Relaxed crystal structures

Co2MnGe (Fm-3m), relaxed in r2SCAN:
{"group": "Fm-3m", "cell": {"a": 5.685}, "sites": [["Mn", "4a", 0, 0, 0], ["Ge", "4b", 0.5, 0.5, 0.5], ["Co", "8c", 0.25, 0.25, 0.25]]}

MnCo4Pt3 (R-3m), relaxed in r2SCAN:
{"group": "R-3m", "cell": {"a": 5.325, "c": 25.766}, "sites": [["Mn", "6c", 0, 0, 0.1224], ["Pt", "18h", 0.4999, 0.5001, 0.1199], ["Co", "6c", 0, 0, 0.3714], ["Co", "18h", 0.4955, 0.5045, 0.3694]]}

MnCo5Pt4 (C2), relaxed in r2SCAN:
{"group": "C2", "cell": {"a": 8.991, "b": 5.412, "c": 11.021, "beta": 100.15}, "sites": [["Pt", "2a", 0, 0.0066, 0], ["Pt", "2a", 0, 0.5, 0], ["Co", "4c", 0.2468, 0.254, -0.0059], ["Pt", "4c", 0.2231, 0.4945, 0.1972], ["Co", "4c", 0.2258, -0.0011, 0.1972], ["Mn", "4c", 0.4768, 0.2522, 0.2044], ["Co", "4c", 0.4707, 0.751, 0.2031], ["Pt", "4c", 0.0974, 0.0005, 0.4123], ["Pt", "4c", 0.1017, 0.4962, 0.4124], ["Co", "4c", 0.3406, 0.2342, 0.3824], ["Co", "4c", 0.3417, 0.7669, 0.3753]]}

Mn2Co11Pt7 (P-1), relaxed in r2SCAN:
{"group": "P-1", "cell": {"a": 5.215, "b": 5.342, "c": 11.08, "alpha": 90.27, "beta": 76.5, "gamma": 119.79}, "sites": [["Pt", "1a", 0, 0, 0], ["Co", "1c", 0, 0.5, 0], ["Co", "1d", 0.5, 0, 0], ["Co", "1e", 0.5, 0.5, 0], ["Pt", "2i", 0.2204, 0.6229, 0.1919], ["Co", "2i", 0.236, 0.1315, 0.1915], ["Co", "2i", 0.7012, 0.5936, 0.1942], ["Co", "2i", 0.7095, 0.1345, 0.1899], ["Pt", "2i", 0.7464, 0.8779, 0.3861], ["Pt", "2i", 0.7439, 0.3789, 0.3992], ["Mn", "2i", 0.2384, 0.8809, 0.3998], ["Co", "2i", 0.2537, 0.3736, 0.3884]]}

MnCo5Pt4 (Cmcm), relaxed in r2SCAN:
{"group": "Cmcm", "cell": {"a": 13.499, "b": 4.549, "c": 8.567}, "sites": [["Mn", "4a", 0, 0, 0], ["Co", "8e", 0.2088, 0, 0], ["Pt", "8e", 0.3957, 0, 0], ["Co", "4c", 0, 0.3549, 0.25], ["Co", "8g", 0.2046, 0.3395, 0.25], ["Pt", "8g", 0.3945, 0.3562, 0.25]]}

MnCo5Pt4 (C2/m), relaxed in r2SCAN:
{"group": "C2/m", "cell": {"a": 14.028, "b": 3.522, "c": 5.437, "beta": 101.2}, "sites": [["Mn", "2a", 0, 0, 0], ["Co", "2c", 0, 0, 0.5], ["Co", "4i", 0.2116, 0, 0.1049], ["Co", "4i", 0.2086, 0, 0.6053], ["Pt", "4i", 0.3962, 0, 0.2019], ["Pt", "4i", 0.3946, 0, 0.6942]]}

MnCo5Pt4 (P-1), relaxed in r2SCAN:
{"group": "P-1", "cell": {"a": 5.266, "b": 5.37, "c": 10.73, "alpha": 89.21, "beta": 89.63, "gamma": 119.9}, "sites": [["Pt", "1a", 0, 0, 0], ["Pt", "1c", 0, 0.5, 0], ["Co", "1d", 0.5, 0, 0], ["Co", "1e", 0.5, 0.5, 0], ["Pt", "2i", 0.3446, 0.6759, 0.2105], ["Pt", "2i", 0.3444, 0.1743, 0.2029], ["Mn", "2i", 0.8404, 0.6728, 0.2047], ["Co", "2i", 0.8451, 0.1713, 0.2088], ["Pt", "2i", 0.6767, 0.3455, 0.4099], ["Co", "2i", 0.6948, 0.8555, 0.4054], ["Co", "2i", 0.1583, 0.3144, 0.4038], ["Co", "2i", 0.1633, 0.8563, 0.4088]]}

MnCo5Pt4 (P21/m), relaxed in r2SCAN:
{"group": "P2_1/m", "cell": {"a": 5.278, "b": 21.437, "c": 5.365, "beta": 120.09}, "sites": [["Pt", "2e", 0.9824, 0.25, 0.9874], ["Pt", "2e", 0.9783, 0.25, 0.4798], ["Co", "2e", 0.4917, 0.25, -0.0134], ["Co", "2e", 0.4807, 0.25, 0.4915], ["Pt", "4f", 0.3281, 0.356, 0.6616], ["Pt", "4f", 0.3337, 0.3518, 0.1626], ["Mn", "4f", 0.8263, 0.351, 0.6624], ["Co", "4f", 0.8288, 0.3531, 0.1565], ["Pt", "4f", 0.6749, 0.4545, 0.3419], ["Co", "4f", 0.6904, 0.4528, 0.8497], ["Co", "4f", 0.1543, 0.4525, 0.307], ["Co", "4f", 0.1605, 0.4545, 0.8518]]}

MnCo5N2 (Cmmm), relaxed in r2SCAN:
{"group": "Cmmm", "cell": {"a": 3.763, "b": 11.543, "c": 3.717}, "sites": [["Mn", "2a", 0, 0, 0], ["Co", "2c", 0.5, 0, 0.5], ["Co", "4i", 0, 0.3414, 0], ["Co", "4j", 0, 0.1548, 0.5], ["N", "4j", 0, 0.3369, 0.5]]}

MnCo5Pt4 (C2), relaxed in r2SCAN:
{"group": "C2", "cell": {"a": 9.107, "b": 5.39, "c": 10.731, "beta": 88.83}, "sites": [["Pt", "2a", 0, 0, 0], ["Pt", "2a", 0, 0.4935, 0], ["Co", "4c", 0.2477, 0.248, -0.0047], ["Pt", "4c", 0.1742, 0.5004, 0.2091], ["Pt", "4c", 0.1743, 0.0001, 0.2031], ["Mn", "4c", 0.423, 0.2502, 0.2053], ["Co", "4c", 0.4238, 0.7434, 0.2117], ["Pt", "4c", 0.3397, 0.0052, 0.4102], ["Co", "4c", 0.3475, 0.5094, 0.4051], ["Co", "4c", 0.0799, 0.2368, 0.4028], ["Co", "4c", 0.0828, 0.7763, 0.4088]]}
